Relaxed structures: Fm-3m Cu(100) on I4/mmm Mn2Au(001)

9 cells of Cu(100) on 5 of Mn2Au(001), with [01-1] along [2-10]; the film is strained by −2.4% and −2.4% in the plane and +2.9% along its normal. The learned potential PET-MAD placed the film on the substrate, for up to three pairs of terminations. DFT then relaxed up to 6 Å on each side of the interface, with the rest of the substrate held and the rest of the film rigid, and the same atoms of each slab alone.

The interface (Au15Cu63Mn30), relaxed in r2SCAN+rVV10:
108
Lattice="3.3062 6.6124 0 -6.6124 3.3062 0 0 0 38.4" pbc="T T F"
Au -1.653 1.653 7.116
Au -4.959 4.959 7.116
Au -1.653 4.959 7.116
Au 1.653 4.959 7.116
Au -1.653 8.265 7.116
Mn 0 0 8.542
Mn -3.306 3.306 8.542
Mn 0 3.306 8.542
Mn -3.306 6.612 8.542
Mn 0 6.612 8.542
Mn -1.653 1.653 9.916
Mn -4.959 4.959 9.916
Mn -1.653 4.959 9.916
Mn 1.653 4.959 9.916
Mn -1.653 8.265 9.916
Au 0 0 11.342
Au -3.306 3.306 11.342
Au 0 3.306 11.342
Au -3.306 6.612 11.342
Au 0 6.612 11.342
Mn -1.653 1.653 12.768
Mn -4.959 4.959 12.768
Mn -1.653 4.959 12.768
Mn 1.653 4.959 12.768
Mn -1.653 8.265 12.768
Mn 0 0.001 14.147
Mn -3.306 3.306 14.143
Mn 0.001 3.307 14.143
Mn -3.307 6.613 14.143
Mn 0 6.613 14.143
Au -1.653 4.96 15.542
Au -1.654 1.649 15.559
Au -4.963 4.962 15.559
Au 1.658 4.959 15.559
Au -1.652 8.271 15.559
Mn 0.001 0.002 17.024
Mn -3.305 3.321 16.996
Mn -0.013 3.309 16.996
Mn -3.291 6.612 16.997
Mn -0.001 6.599 16.997
Mn -1.665 1.638 18.334
Mn 1.673 4.948 18.333
Mn -4.977 4.974 18.334
Mn -1.654 4.958 18.303
Mn -1.64 8.286 18.334
Cu -0.293 3.402 19.724
Cu -3.219 3.608 19.728
Cu -0.093 6.309 19.728
Cu -2.999 6.523 19.73
Cu -6.601 3.319 19.934
Cu -2.074 1.401 20.659
Cu 1.916 4.553 20.659
Cu -5.197 5.398 20.659
Cu -1.228 8.512 20.66
Cu -1.653 4.951 21.099
Cu -2.644 3 22.245
Cu 0.314 3.984 22.242
Cu -3.596 5.959 22.244
Cu -0.663 6.906 22.24
Cu -0.424 1.696 22.262
Cu -4.926 3.747 22.261
Cu 1.634 6.193 22.273
Cu -2.868 8.247 22.272
Cu -2.209 1.157 24.034
Cu 2.168 4.408 24.036
Cu -5.458 5.532 24.031
Cu -1.085 8.781 24.032
Cu -6.604 3.32 24.077
Cu -1.081 3.326 24.105
Cu -3.29 4.402 24.107
Cu -0.002 5.533 24.112
Cu -2.211 6.612 24.112
Cu -0.544 1.663 25.91
Cu -2.748 2.765 25.91
Cu -4.952 3.867 25.91
Cu 0.558 3.867 25.91
Cu -1.646 4.969 25.91
Cu -3.85 6.071 25.91
Cu 1.66 6.071 25.91
Cu -0.544 7.173 25.91
Cu -2.748 8.275 25.91
Cu -2.197 1.113 27.72
Cu -4.401 2.215 27.72
Cu -6.605 3.317 27.72
Cu -1.095 3.317 27.72
Cu -3.299 4.419 27.72
Cu -5.503 5.521 27.72
Cu 0.007 5.521 27.72
Cu -2.197 6.623 27.72
Cu -4.401 7.725 27.72
Cu -0.546 1.661 29.544
Cu -2.75 2.763 29.544
Cu -4.954 3.865 29.544
Cu 0.556 3.865 29.544
Cu -1.648 4.967 29.544
Cu -3.852 6.069 29.544
Cu 1.658 6.069 29.544
Cu -0.546 7.171 29.544
Cu -2.75 8.274 29.544
Cu -2.198 1.109 31.32
Cu -4.402 2.211 31.32
Cu -6.606 3.313 31.32
Cu -1.096 3.313 31.32
Cu -3.3 4.415 31.32
Cu -5.504 5.517 31.32
Cu 0.006 5.517 31.32
Cu -2.198 6.619 31.32
Cu -4.402 7.722 31.32

The strained slab of Fm-3m Cu(100) alone (Cu63), relaxed in r2SCAN+rVV10:
63
Lattice="3.3062 6.6124 0 -6.6124 3.3062 0 0 0 24" pbc="T T F"
Cu -2.196 1.113 6.545
Cu -4.4 2.215 6.545
Cu -6.604 3.317 6.545
Cu -1.094 3.317 6.545
Cu -3.298 4.419 6.545
Cu -5.502 5.521 6.545
Cu 0.008 5.521 6.545
Cu -2.196 6.623 6.545
Cu -4.4 7.725 6.545
Cu -0.543 1.664 8.329
Cu -2.747 2.766 8.329
Cu -4.951 3.868 8.329
Cu 0.559 3.869 8.329
Cu -1.645 4.971 8.329
Cu -3.849 6.073 8.329
Cu 1.661 6.073 8.329
Cu -0.543 7.175 8.329
Cu -2.747 8.277 8.329
Cu -2.196 1.114 10.16
Cu -4.4 2.216 10.16
Cu -6.604 3.318 10.16
Cu -1.094 3.318 10.16
Cu -3.298 4.42 10.16
Cu -5.502 5.522 10.16
Cu 0.008 5.522 10.16
Cu -2.196 6.624 10.16
Cu -4.4 7.726 10.16
Cu -0.542 1.665 11.999
Cu -2.746 2.767 11.999
Cu -4.951 3.869 11.999
Cu 0.56 3.869 11.999
Cu -1.644 4.971 11.999
Cu -3.849 6.073 11.999
Cu 1.662 6.073 11.999
Cu -0.542 7.175 11.999
Cu -2.746 8.277 11.999
Cu -2.195 1.114 13.808
Cu -4.399 2.216 13.808
Cu -6.604 3.318 13.808
Cu -1.093 3.318 13.808
Cu -3.297 4.42 13.808
Cu -5.502 5.523 13.808
Cu 0.009 5.523 13.808
Cu -2.195 6.625 13.808
Cu -4.399 7.727 13.808
Cu -0.544 1.663 15.633
Cu -2.748 2.765 15.633
Cu -4.952 3.867 15.633
Cu 0.558 3.867 15.633
Cu -1.646 4.969 15.633
Cu -3.85 6.071 15.633
Cu 1.66 6.071 15.633
Cu -0.544 7.173 15.633
Cu -2.748 8.275 15.633
Cu -2.196 1.111 17.408
Cu -4.401 2.213 17.408
Cu -6.605 3.315 17.408
Cu -1.094 3.315 17.408
Cu -3.299 4.417 17.408
Cu -5.503 5.519 17.408
Cu 0.008 5.519 17.408
Cu -2.197 6.621 17.408
Cu -4.401 7.723 17.408

The interface (Au15Cu63Mn30), relaxed in r2SCAN+rVV10:
108
Lattice="3.3062 6.6124 0 -6.6124 3.3062 0 0 0 38.4" pbc="T T F"
Mn 0 0 7.067
Mn -3.306 3.306 7.067
Mn 0 3.306 7.067
Mn -3.306 6.612 7.067
Mn 0 6.612 7.067
Mn -1.653 1.653 8.441
Mn -4.959 4.959 8.441
Mn -1.653 4.959 8.441
Mn 1.653 4.959 8.441
Mn -1.653 8.265 8.441
Au 0 0 9.867
Au -3.306 3.306 9.867
Au 0 3.306 9.867
Au -3.306 6.612 9.867
Au 0 6.612 9.867
Mn -1.653 1.653 11.293
Mn -4.959 4.959 11.293
Mn -1.653 4.959 11.293
Mn 1.653 4.959 11.293
Mn -1.653 8.265 11.293
Mn 0 0 12.668
Mn -3.306 3.306 12.668
Mn 0 3.306 12.668
Mn -3.306 6.612 12.668
Mn 0 6.612 12.668
Au -1.654 1.654 14.087
Au -4.957 4.958 14.091
Au -1.65 4.968 14.101
Au 1.653 4.959 14.096
Au -1.658 8.258 14.1
Mn -3.305 3.306 15.489
Mn 0.006 3.309 15.487
Mn -3.31 6.603 15.525
Mn 0.002 6.625 15.52
Mn 3.3 6.609 15.489
Mn -1.632 1.689 16.9
Mn -4.973 4.916 16.913
Mn -1.606 4.983 16.944
Mn 1.648 4.959 16.926
Mn -1.702 8.259 16.946
Au -3.281 3.309 18.239
Au 0.083 3.323 18.253
Au -3.323 6.489 18.341
Au 3.209 6.591 18.258
Au 0.004 6.758 18.326
Cu -1.59 0.868 20.296
Cu -5.088 5.88 20.332
Cu -3.766 8.045 20.341
Cu -3.713 2.165 20.449
Cu -2.972 4.595 20.42
Cu 0.451 5.271 20.355
Cu -1.655 6.669 20.393
Cu -0.933 3.238 20.505
Cu -5.763 3.517 20.524
Cu -0.039 1.725 22.239
Cu -1.231 4.994 22.239
Cu -3.364 6.26 22.21
Cu 0.023 7.1 22.211
Cu -2.118 8.365 22.244
Cu -2.302 2.748 22.343
Cu 1.019 3.947 22.279
Cu -4.371 4.018 22.337
Cu 2.241 6.096 22.255
Cu -1.674 1.127 24.09
Cu -3.879 2.253 24.121
Cu -6.059 3.393 24.093
Cu -0.61 3.361 24.098
Cu -2.786 4.506 24.119
Cu -4.993 5.622 24.095
Cu 0.515 5.552 24.094
Cu -1.673 6.682 24.073
Cu -3.865 7.81 24.092
Cu -0.026 1.723 25.936
Cu -2.23 2.825 25.936
Cu -4.434 3.928 25.936
Cu 1.077 3.927 25.936
Cu -1.128 5.03 25.936
Cu -3.332 6.132 25.936
Cu 2.179 6.132 25.936
Cu -0.026 7.234 25.936
Cu -2.23 8.336 25.936
Cu -1.679 1.173 27.746
Cu -3.883 2.275 27.746
Cu -6.087 3.377 27.746
Cu -0.577 3.377 27.746
Cu -2.781 4.479 27.746
Cu -4.985 5.581 27.746
Cu 0.526 5.581 27.746
Cu -1.679 6.683 27.746
Cu -3.883 7.785 27.746
Cu -0.027 1.722 29.571
Cu -2.232 2.824 29.571
Cu -4.436 3.926 29.571
Cu 1.075 3.926 29.571
Cu -1.13 5.028 29.571
Cu -3.334 6.13 29.571
Cu 2.177 6.13 29.571
Cu -0.027 7.232 29.571
Cu -2.232 8.334 29.571
Cu -1.68 1.17 31.346
Cu -3.884 2.272 31.346
Cu -6.088 3.374 31.346
Cu -0.578 3.374 31.346
Cu -2.782 4.476 31.346
Cu -4.986 5.578 31.346
Cu 0.524 5.578 31.346
Cu -1.68 6.68 31.346
Cu -3.884 7.782 31.346
